Relaxed structures from a DFT study of a Si dangling bond (backed by three Si, a model of the Pb1 centre) near the interface of Si4O5N2 on Si(001)

They can include metastable forms and reference structures, such as a clean host or a free molecule. Learned potentials proposed many of the starting structures, and made any amorphous part.

A reaction's end (H7N22O55Si154, net moment 1 μB), relaxed in HSE06:
238
Lattice="11.5491 0 0 0 11.5491 0 -0.5436 -0.5228 28.8671" pbc="T T T"
O 10.881 7.251 0.192
O 3.293 11.299 0.417
O 0.358 11.448 0.405
Si 10.266 11.448 0.542
Si 9.294 3.837 0.574
O 5.267 6.018 0.639
Si 2.201 3.557 0.665
Si 4.665 7.511 0.736
Si 4.94 11.245 0.652
Si 5.187 3.284 0.831
H 1.646 9.663 0.863
Si 9.446 7.434 1.016
Si 2.376 7.471 1.198
Si 1.823 11.389 1.192
Si 9.543 1.806 1.846
O 5.705 8.1 1.833
Si 9.543 9.579 1.965
Si 5.482 1.46 2.144
Si 5.505 5.203 2.08
Si 1.8 5.439 2.104
Si 9.372 5.505 2.243
Si 1.85 1.864 2.259
Si 5.587 9.679 2.299
Si 1.809 9.391 2.442
Si 7.575 1.733 3.287
Si 11.355 1.874 3.422
Si 7.643 9.668 3.429
Si 3.674 5.54 3.535
Si 11.391 5.541 3.457
Si 7.406 5.591 3.464
Si 11.315 9.469 3.525
Si 3.707 1.741 3.645
Si 3.733 9.585 3.737
Si 7.506 7.614 4.724
Si 7.595 -0.049 4.846
Si 7.502 3.642 4.776
Si 11.356 7.498 4.813
Si 11.371 11.461 4.785
Si 11.372 3.697 4.889
Si 3.7 7.514 4.865
Si 3.721 3.683 4.95
Si 3.655 -0.087 5.056
Si 9.494 -0.096 6.208
Si 1.752 3.684 6.248
Si 9.418 3.694 6.196
Si 1.739 7.538 6.182
Si 9.414 7.536 6.15
Si 5.639 7.563 6.188
Si 5.665 11.433 6.235
Si 5.655 3.671 6.253
Si 1.676 11.434 6.251
Si 1.714 9.477 7.533
Si 9.452 9.484 7.517
Si 1.732 1.778 7.617
Si 5.635 1.763 7.619
Si 9.463 1.791 7.597
Si 1.751 5.635 7.58
Si 5.651 5.638 7.565
Si 9.424 5.634 7.555
Si 5.62 9.486 7.559
Si 3.682 1.754 8.931
Si 3.7 5.641 8.923
Si 11.362 5.638 8.932
Si 3.651 9.501 8.873
Si 7.544 9.494 8.914
Si 11.366 9.49 8.907
Si 7.545 1.757 8.963
Si 11.378 1.781 8.971
Si 7.538 5.639 8.959
Si -0.166 -0.16 10.319
Si 3.662 -0.166 10.29
Si 7.53 -0.161 10.332
Si -0.165 3.702 10.299
Si 3.688 3.683 10.263
Si 7.527 3.688 10.281
Si -0.168 7.594 10.276
Si 3.662 7.604 10.258
Si 7.537 7.591 10.287
Si 1.778 3.666 11.64
Si 5.602 3.689 11.629
Si 9.444 3.651 11.618
Si 9.469 7.616 11.632
Si 5.586 7.669 11.61
Si 1.768 -0.167 11.694
Si 5.568 -0.158 11.667
Si 9.464 -0.152 11.688
Si 1.751 7.568 11.658
Si 9.488 5.622 12.839
Si 5.54 5.701 12.84
Si 5.567 1.764 13.016
Si 1.76 5.596 12.963
Si 1.751 1.763 13.061
Si 9.448 1.768 13.055
Si 1.807 9.468 13.085
Si 5.618 9.528 13.115
Si 9.454 9.5 13.081
Si 7.518 5.782 14.03
Si -0.209 5.447 14.248
Si 3.701 5.678 14.303
Si -0.18 1.719 14.44
Si 7.484 1.73 14.378
Si 3.679 1.818 14.435
Si -0.148 9.427 14.404
Si 3.716 9.463 14.529
Si 7.558 9.633 14.517
Si 7.331 3.868 15.276
Si -0.122 7.369 15.53
Si 7.531 7.549 15.579
Si 3.614 3.815 15.74
Si -0.184 -0.224 15.808
Si 3.734 -0.094 15.815
Si -0.263 3.625 15.831
Si 3.742 7.472 15.866
Si 7.618 -0.004 16.058
Si 9.064 3.867 16.743
Si 5.625 4.452 16.788
Si 9.483 7.083 16.767
Si 5.786 6.802 16.942
Si 1.694 6.878 16.919
Si 1.747 0.199 17.017
H 1.731 1.699 17.009
Si 1.706 4.376 17.058
Si 5.572 -0.03 17.316
N 9.286 5.433 17.411
Si 9.677 -0.029 17.473
O 8.292 2.763 17.763
O 1.396 7.84 18.223
O 5.355 10.127 18.217
O 6.036 3.955 18.333
N 5.639 1.355 18.427
N 9.754 7.642 18.402
O 9.464 10.24 18.447
O 10.236 1.123 18.533
O 1.981 3.716 18.544
O 6.29 6.986 18.497
Si 6.895 2.604 18.597
Si 9.691 6.019 18.944
Si 1.843 -0.041 19.352
Si 9.379 8.947 19.411
O 11.123 5.462 19.455
N 3.556 -0.092 19.616
O 3.418 8.68 19.575
Si 4.425 9.954 19.561
Si 1.812 8.38 19.68
Si 4.533 1.333 19.792
N 1.041 1.497 19.942
Si 7.135 7.076 19.88
Si 10.865 1.326 20.034
Si 1.917 3.049 20.023
N 7.796 8.678 20.015
N 1.187 9.997 20.034
O 7.402 2.316 20.097
N 8.477 5.937 20.121
N 3.474 2.531 20.573
O 1.352 7.112 20.673
O 10.375 9.033 20.74
O 7.552 -0.295 20.825
Si 0.437 5.716 20.809
O 5.411 9.719 20.818
O 10.608 -0.007 20.897
O 10.146 2.49 20.909
H 6.136 6.85 20.927
O 1.316 4.308 20.96
Si 7.013 9.75 21.078
Si 7.04 1.194 21.23
Si -0.099 10.196 21.161
N 5.362 1.174 21.338
Si 9.008 5.657 21.725
N 10.74 5.887 22.018
H 2.899 0.525 22.086
Si 3.875 1.617 22.073
O 8.631 4.164 22.212
Si 9.245 2.677 22.267
O 7.979 1.672 22.453
O 8.096 6.705 22.555
O 7.317 9.273 22.608
O 0.546 10.377 22.647
Si 7.235 7.823 23.326
O 5.651 7.436 23.372
O 3.954 2.04 23.647
O 10.144 2.448 23.581
H 1.222 4.705 23.677
Si 10.943 6.162 23.708
O 10.8 7.742 24.078
Si 0.995 10.898 24.14
N 0.834 5.424 24.27
O 3.256 8.107 24.297
O 2.494 -0.047 24.363
H 7.104 4.376 24.355
O 9.63 5.544 24.445
O 0.024 0.543 24.603
Si 4.719 7.509 24.689
Si 3.578 1.039 24.915
Si 10.464 1.656 24.948
N 7.827 7.755 24.933
N 0.876 9.484 25.093
N 7.122 4.957 25.18
Si 8.392 6.097 25.335
Si 10.902 8.754 25.349
O 4.892 0.242 25.426
O 4.611 6.023 25.364
Si 2.2 8.501 25.475
O 9.784 9.91 25.467
O 9.192 0.907 25.611
Si 1.325 5.507 25.916
N 5.365 8.598 25.856
O 10.997 2.745 26
O 3.047 1.953 26.138
O 1.816 7.047 26.104
Si 7.047 8.824 26.059
N 7.257 10.545 26.056
Si 5.743 5.147 26.166
Si 8.889 11.01 26.272
O 2.472 4.46 26.369
O 2.934 9.318 26.65
Si 5.899 -0.101 26.668
O 10.896 7.915 26.718
N 5.099 3.681 26.8
Si 3.404 3.295 27.012
N -0.016 5.235 26.962
N 8.897 6.178 26.951
Si 4.425 9.069 27.2
O 6.437 1.283 27.316
Si -0.406 3.609 27.351
O 6.304 6.042 27.408
Si 10.5 6.522 27.457
O 7.447 8.377 27.572
H 1.805 7.366 27.824
Si 6.066 2.749 27.934
Si 7.641 6.791 27.947
N 5.057 10.518 27.895
O 9.221 11.022 27.864
O 0.718 2.856 28.221
O 9.883 3.59 28.33
O 4.289 7.867 28.264
O 7.429 3.414 28.483
O 1.218 7.224 28.571
N 3.19 3.012 28.732
